Relaxed structures from a DFT study of the aqueous equilibrium [MoF6(H2O)] + F⁻ ⇌ [MoF7]⁻ + H2O

They can include metastable forms and fragments. Learned potentials proposed many of the starting structures.

A dissolved species (6 F, 2 H, 1 Mo and 1 O atoms, singlet), relaxed in B3LYP-D4 in a continuum of water:
10
pbc="F F F"
Mo 0.009 -0.038 -0.668
F 1.713 0.372 -0.019
F -1.771 -0.408 -0.278
F -0.499 -0.987 -2.193
F -0.55 1.66 -0.134
F 0.677 0.987 -2.07
F 0.574 -1.744 -0.202
O -0.163 -0.186 1.565
H 0.697 -0.186 2.026
H -0.687 0.53 1.972

A dissolved species (6 F and 1 Mo atoms, singlet), relaxed in B3LYP-D4 in a continuum of water:
7
pbc="F F F"
Mo 0 0 0
F -1.455 0.589 -0.95
F -0.019 1.548 0.986
F 1.457 -0.588 0.948
F -1.118 -0.791 1.221
F 1.119 0.791 -1.22
F 0.017 -1.548 -0.985

A dissolved species (6 F, 4 H, 1 Mo and 2 O atoms, singlet), relaxed in B3LYP-D4 in a continuum of water:
13
pbc="F F F"
Mo 0.467 0.206 -0.071
F -1.299 0.795 -0.238
F 0.882 1.916 0.567
F 1.805 -0.74 -0.975
F 0.705 1.235 -1.643
F 1.755 -0.16 1.268
F -0.217 -1.451 0.464
O -0.523 0.499 2.056
O -0.495 -0.942 -1.908
H 0.115 0.263 2.754
H -1.285 -0.093 2.194
H -0.475 -0.376 -2.7
H -1.436 -1.153 -1.767

A dissolved species with 12 outer waters (6 F, 26 H, 1 Mo and 13 O atoms, singlet), relaxed in B3LYP-D4 in a continuum of water:
46
pbc="F F F"
Mo 1.457 1.221 -1.927
F 2.647 2.009 -0.723
F 0.21 -0.039 -2.513
F 1.843 1.18 -3.764
F -0.061 1.844 -1.022
F 1.371 3.02 -2.46
F 2.846 -0.041 -2.028
O 1.257 -0.032 -0.227
H 2.14 -0.367 0.208
H 0.681 0.347 0.535
O -4.779 -2.098 0.579
H -4.612 -3.003 0.885
H -3.998 -1.864 0.016
O 3.743 3.34 2.181
H 3.91 3.504 3.121
H 2.756 3.327 2.093
O 5.048 1.13 1.278
H 4.572 1.925 1.635
H 5.748 0.941 1.92
O -2.619 0.946 0.808
H -3.301 0.658 1.46
H -2.627 0.231 0.127
O -2.597 -1.328 -3.643
H -1.851 -1.978 -3.654
H -3.345 -1.793 -4.048
O -0.162 -2.44 -0.686
H 0.076 -3.082 -0.001
H 0.407 -1.657 -0.531
O 1.032 3.377 1.841
H 0.582 3.896 2.524
H 0.585 2.497 1.849
O -2.649 -1.229 -0.885
H -1.804 -1.711 -0.729
H -2.735 -1.203 -1.869
O 3.358 -0.902 0.888
H 3.996 -0.156 1.077
H 3.123 -1.269 1.755
O -0.149 0.885 1.715
H -0.101 0.322 2.503
H -1.117 0.902 1.432
O -4.604 -0.104 2.458
H -4.251 -0.46 3.288
H -4.708 -0.89 1.865
O -0.427 -3.007 -3.391
H -0.277 -2.899 -2.423
H -0.611 -3.951 -3.516

A dissolved species with 12 outer waters (6 F, 26 H, 1 Mo and 13 O atoms, singlet), relaxed in B3LYP-D4 in a continuum of water:
46
pbc="F F F"
Mo -2.055 -1.717 -0.965
F -0.201 -1.34 -1.094
F -3.627 -1.581 0.052
F -3.09 -3.16 -1.572
F -2.572 0.006 -1.486
F -1.713 -1.786 -2.809
F -1.387 -3.08 0.117
O -1.547 -0.624 0.748
H -0.755 0.031 0.646
H -2.308 -0.093 1.236
O 2.83 0.67 -0.83
H 3.406 -0.099 -0.593
H 2.09 0.663 -0.189
O 1.23 -3.936 2.173
H 0.568 -3.287 2.518
H 1.962 -3.911 2.808
O 2.025 -3.137 -0.327
H 1.324 -2.535 -0.627
H 1.739 -3.42 0.578
O -3.275 0.73 1.977
H -3.034 1.689 1.828
H -3.192 0.58 2.932
O 2.793 3.392 -1.386
H 2.992 2.459 -1.142
H 3.03 3.913 -0.604
O 0.363 1.06 0.559
H 0.371 1.636 1.338
H 0.204 1.659 -0.222
O 1.233 0.397 -3.07
H 0.66 -0.363 -2.88
H 1.886 0.397 -2.328
O 0.158 2.549 -1.693
H 0.999 3.052 -1.586
H 0.403 1.814 -2.305
O -0.692 -2.162 3.022
H -0.972 -1.651 2.236
H -0.364 -1.497 3.646
O -2.506 3.025 -1.318
H -2.864 2.138 -1.478
H -1.542 2.929 -1.507
O -2.642 3.265 1.394
H -1.752 3.498 1.701
H -2.571 3.224 0.404
O 4.265 -1.587 -0.275
H 3.484 -2.2 -0.242
H 4.646 -1.612 0.616

A dissolved species with 12 outer waters (6 F, 28 H, 1 Mo and 14 O atoms, singlet), relaxed in B3LYP-D4 in a continuum of water:
49
pbc="F F F"
Mo 1.436 -0.352 -1.258
F -0.221 0.545 -1.327
F 2.061 1.449 -1.061
F 2.498 -1.673 -2.113
F 1.621 0.302 -3.028
F 2.959 -0.534 -0.147
F 0.795 -1.835 -0.292
O 0.852 0.325 0.821
O 0.027 -1.54 -2.532
H 1.177 -0.323 1.526
H -0.148 0.316 0.902
H -0.375 -0.972 -3.267
H -0.752 -1.778 -1.952
O -3.267 0.911 -2.849
H -3.758 0.157 -2.489
H -2.984 1.429 -2.056
O 4.351 -0.523 2.858
H 3.417 -0.83 2.851
H 4.654 -0.677 3.765
O 1.188 -3.834 2.019
H 0.338 -3.951 1.522
H 1.138 -4.455 2.761
O 1.67 -1.293 2.716
H 1.476 -2.246 2.491
H 1.192 -1.113 3.54
O -0.094 3.556 -1.06
H 0.145 4.026 -0.222
H 0.571 2.852 -1.143
O -1.122 -4.198 0.584
H -1.86 -4.515 1.126
H -1.475 -3.411 0.104
O -1.816 0.183 0.898
H -2.133 0.995 0.422
H -2.272 0.171 1.753
O -1.192 -0.057 -4.33
H -1.96 0.305 -3.814
H -1.585 -0.568 -5.053
O -2.022 -1.984 -0.815
H -2.918 -2.03 -1.182
H -2.021 -1.211 -0.197
O -2.461 2.325 -0.622
H -3.085 2.999 -0.313
H -1.6 2.802 -0.783
O 0.609 4.751 1.315
H 1.142 3.986 1.651
H -0.155 4.807 1.908
O 2.115 2.573 1.96
H 2.167 2.318 2.893
H 1.677 1.815 1.516

A dissolved species with 12 outer waters (6 F, 28 H, 1 Mo and 14 O atoms, singlet), relaxed in B3LYP-D4 in a continuum of water:
49
pbc="F F F"
Mo 1.11 1.376 -0.791
F -0.733 1.706 -0.615
F 1.285 2.989 0.189
F 2.452 0.908 -2.043
F 0.999 2.751 -2.099
F 2.665 1.09 0.261
F 0.92 -0.488 -0.602
O 0.411 0.934 1.322
O 0.043 0.488 -2.59
H 1.073 0.359 1.821
H -0.391 0.336 1.255
H -0.372 1.19 -3.183
H -0.749 -0.027 -2.248
O -3.116 3.475 -0.036
H -3.949 3.714 0.396
H -2.483 3.31 0.702
O 1.33 -3.556 -1.084
H 0.968 -4.394 -1.409
H 1.313 -2.95 -1.866
O 1.877 -0.885 2.532
H 1.361 -1.65 2.182
H 1.789 -0.915 3.515
O 4.502 -1.261 1.731
H 3.57 -1.145 2.033
H 4.806 -2.066 2.175
O -2.123 -0.706 -1.602
H -2.411 -1.563 -1.951
H -1.975 -0.837 -0.632
O 0.322 -2.836 1.332
H 0.671 -3.099 0.439
H 0.137 -3.664 1.8
O 1.712 -0.858 5.275
H 2.25 -1.552 5.687
H 0.818 -1.006 5.621
O -1.53 -0.886 1.056
H -0.952 -1.681 1.199
H -2.248 -0.95 1.704
O -3.398 1.747 -2.206
H -3.052 0.868 -1.939
H -3.28 2.321 -1.414
O 1.403 -1.913 -3.314
H 0.975 -1.045 -3.161
H 0.929 -2.295 -4.068
O -1.386 2.218 -3.986
H -2.179 2.117 -3.394
H -1.668 1.883 -4.851
O -1.307 3.138 2.069
H -0.648 2.437 1.896
H -1.742 2.872 2.893

A dissolved species (7 F and 1 Mo atoms, charge -1, singlet), relaxed in B3LYP-D4 in a continuum of water:
8
pbc="F F F"
Mo -0.015 -0.064 0.014
F 0.918 -1.049 -1.291
F 1.662 0.836 -0.018
F -0.274 1.004 -1.543
F -1.886 -0.127 -0.176
F -0.537 1.576 0.833
F -0.45 -1.867 0.399
F 0.581 -0.308 1.782

A dissolved species (7 F and 1 Mo atoms, charge -1, singlet), relaxed in B3LYP-D4 in a continuum of water:
8
pbc="F F F"
Mo 0.013 0 -0.065
F 0.318 -1.429 1.151
F -0.552 1.734 -0.527
F 0.268 0.071 -1.941
F -1.509 0.221 1.066
F 1.854 -0.318 -0.299
F -1.171 -1.3 -0.735
F 0.778 1.021 1.35

A dissolved species with 12 outer waters (7 F, 24 H, 1 Mo and 12 O atoms, charge -1, singlet), relaxed in B3LYP-D4 in a continuum of water:
44
pbc="F F F"
Mo 2.021 -1.351 2.514
F 2.967 0.036 3.345
F 0.369 -2.273 2.154
F 0.727 0.097 2.559
F 1.411 -1.531 4.294
F 3.768 -1.526 1.828
F 1.786 -0.985 0.7
F 2.464 -3.137 2.861
O 3.371 1.564 -0.549
H 3.778 2.284 -1.053
H 3.038 0.928 -1.229
O -4.165 0.513 -1.375
H -3.802 0.799 -0.508
H -4.118 -0.469 -1.322
O -1.724 1.207 3.59
H -0.852 0.8 3.459
H -2.113 1.201 2.685
O -1.484 -1.325 0.246
H -0.879 -1.71 0.904
H -0.941 -1.161 -0.563
O -0.225 -0.762 -2.129
H -0.792 0.032 -2.351
H -0.478 -1.445 -2.769
O -1.774 1.383 -2.549
H -2.653 1.067 -2.231
H -1.462 1.979 -1.83
O -2.638 1.081 0.953
H -2.079 1.77 0.524
H -2.185 0.23 0.737
O 2.436 -0.282 -2.35
H 1.455 -0.431 -2.297
H 2.612 -0.042 -3.273
O -0.99 2.901 -0.355
H -0.117 2.769 0.108
H -1.19 3.846 -0.285
O 1.288 2.438 0.993
H 2.038 2.125 0.427
H 1.084 1.684 1.573
O -3.758 -2.245 -0.993
H -4.396 -2.63 -0.374
H -2.956 -2.054 -0.451
O 3.796 -2.556 -1.494
H 3.318 -1.765 -1.835
H 4.043 -3.052 -2.288

A dissolved species with 12 outer waters (7 F, 24 H, 1 Mo and 12 O atoms, charge -1, singlet), relaxed in B3LYP-D4 in a continuum of water:
44
pbc="F F F"
Mo 3.356 0.924 -1.038
F 4.658 0.456 0.225
F 1.471 0.939 -1.57
F 2.514 1.412 0.581
F 2.802 -0.831 -0.526
F 4.976 1.515 -1.802
F 3.027 2.733 -1.374
F 3.379 0.05 -2.691
O -2.25 2.975 -2.228
H -2.548 2.042 -2.386
H -3.048 3.455 -1.957
O -2.041 0.323 1.223
H -1.571 0.965 0.642
H -1.799 -0.56 0.877
O -0.537 -0.993 -1.974
H 0.211 -0.372 -1.904
H -0.661 -1.352 -1.056
O 0.454 3.235 2.166
H 0.034 3.022 1.298
H -0.157 3.851 2.598
O 1.354 -1.519 1.876
H 1.924 -1.216 1.149
H 0.998 -0.696 2.289
O 0.034 0.62 3.039
H -0.779 0.477 2.495
H 0.283 1.552 2.833
O -0.925 -2.14 0.458
H -0.091 -2.031 0.978
H -0.945 -3.074 0.14
O -0.238 0.102 5.723
H -1.086 0.477 6.004
H -0.18 0.312 4.759
O -2.865 0.334 -2.582
H -3.498 0.056 -1.902
H -2.027 -0.145 -2.356
O -0.864 -4.636 -0.713
H -0.595 -4.304 -1.605
H -1.726 -5.058 -0.848
O -0.602 2.251 -0.176
H 0.145 1.828 -0.637
H -1.181 2.61 -0.893
O -0.091 -3.465 -3.088
H 0.851 -3.596 -3.272
H -0.166 -2.53 -2.774
